Relaxed surfaces of Hf4TaN5 (I4/m)

Miller indices refer to the conventional cell with roughly a = 7.1 Å, c = 4.5 Å. A slab's termination, or an adsorbate's site, needn't be the most stable one. Unless it was free, the lattice is the bulk crystal's, which may come from another functional.

A (001) slab (20 Hf, 25 N and 5 Ta atoms), relaxed in r2SCAN:
50
Lattice="7.1193 0 0 0 7.1193 0 0 0 23.9896" pbc="T T F"
N 0 0 7.344
N 2.851 1.423 7.407
N 5.696 2.851 7.407
N 1.423 4.268 7.407
N 4.268 5.696 7.407
Hf 4.984 0.744 7.605
Hf 0.744 2.135 7.605
Hf 6.375 4.984 7.605
Hf 2.135 6.375 7.605
Ta 3.56 3.56 7.754
Ta 0 0 9.687
Hf 2.809 1.424 9.739
Hf 5.696 2.809 9.739
Hf 1.424 4.311 9.739
Hf 4.311 5.696 9.739
N 4.955 0.709 9.757
N 0.709 2.164 9.757
N 6.41 4.955 9.757
N 2.164 6.41 9.757
N 3.56 3.56 9.855
N 0 0 11.995
Hf 4.989 0.75 11.995
N 2.849 1.393 11.995
Hf 0.75 2.13 11.995
N 5.726 2.849 11.995
Ta 3.56 3.56 11.995
N 1.393 4.271 11.995
Hf 6.369 4.989 11.995
N 4.271 5.726 11.995
Hf 2.13 6.369 11.995
N 3.56 3.56 14.134
N 4.955 0.709 14.232
N 0.709 2.164 14.232
N 6.41 4.955 14.232
N 2.164 6.41 14.232
Ta 0 0 14.302
Hf 2.809 1.424 14.251
Hf 5.696 2.809 14.251
Hf 1.424 4.311 14.251
Hf 4.311 5.696 14.251
Ta 3.56 3.56 16.236
Hf 4.984 0.744 16.385
Hf 0.744 2.135 16.385
Hf 6.375 4.984 16.385
Hf 2.135 6.375 16.385
N 0 0 16.646
N 2.851 1.423 16.582
N 5.696 2.851 16.582
N 1.423 4.268 16.582
N 4.268 5.696 16.582

A (310) slab (20 Hf, 25 N and 5 Ta atoms), relaxed in r2SCAN:
50
Lattice="4.4948 0 0 2.2474 11.2566 0 0 0 24.1031" pbc="T T F"
N 4.495 0.03 7.391
N 4.495 4.499 7.429
N 2.247 2.269 7.459
N 2.247 6.764 7.461
N 4.495 9.003 7.468
Hf 2.247 0.031 7.667
Hf 4.495 2.268 7.665
Hf 4.495 6.711 7.656
Hf 2.247 9.049 7.664
Ta 2.247 4.511 7.781
Ta 2.247 11.234 9.75
N 2.247 0.038 9.812
Hf 2.247 2.288 9.769
N 4.495 2.255 9.824
Hf 4.495 4.539 9.802
Hf 2.247 6.694 9.786
N 4.495 6.793 9.806
N 2.247 8.957 9.794
Hf 4.495 9.032 9.795
N 2.247 4.489 9.919
Hf 2.247 0.021 12.039
N 4.495 0.008 12.041
N 4.495 4.489 12.049
Hf 2.247 9.021 11.996
N 2.247 2.243 12.062
Hf 4.495 2.23 12.064
Hf 2.247 4.487 12.107
N 2.247 6.754 12.052
Ta 4.495 6.754 12.052
N 4.495 9.019 12.054
N 2.247 9.019 14.184
N 4.495 2.214 14.292
Hf 4.495 4.475 14.308
N 2.247 4.551 14.309
N 4.495 6.715 14.297
Hf 2.247 6.814 14.317
Hf 4.495 8.969 14.302
Hf 2.247 11.22 14.334
N 4.495 11.253 14.279
Ta 2.247 2.274 14.353
Ta 2.247 8.997 16.322
Hf 4.495 2.22 16.436
Hf 2.247 4.459 16.439
Hf 4.495 6.797 16.447
Hf 4.495 11.24 16.438
N 4.495 4.505 16.635
N 2.247 6.744 16.642
N 2.247 11.238 16.644
N 2.247 2.221 16.712
N 4.495 9.009 16.674

A (100) slab (12 Hf, 15 N and 3 Ta atoms), relaxed in r2SCAN:
30
Lattice="4.4948 0 0 0 7.1193 0 0 0 24.9645" pbc="T T F"
N 2.247 4.171 7.498
Hf 0 4.215 7.615
N 0 2.178 8.11
Hf 2.247 2.158 8.317
N 2.247 0.08 8.908
Ta 0 0.204 9.023
Hf 2.247 5.151 9.478
N 0 5.011 9.579
N 2.247 2.927 10.307
Hf 0 2.829 10.37
N 0 0.703 11.146
Hf 2.247 0.794 11.097
Hf 0 5.671 11.689
N 2.247 5.73 11.687
N 0 3.56 12.482
Ta 2.247 3.56 12.482
Hf 0 1.448 13.276
N 2.247 1.389 13.277
N 0 6.417 13.818
Hf 2.247 6.326 13.868
Hf 0 4.29 14.594
N 2.247 4.192 14.657
N 0 2.108 15.385
Hf 2.247 1.968 15.487
Ta 0 6.915 15.941
N 2.247 7.039 16.057
Hf 2.247 4.961 16.647
N 0 4.941 16.855
Hf 0 2.904 17.349
N 2.247 2.948 17.467
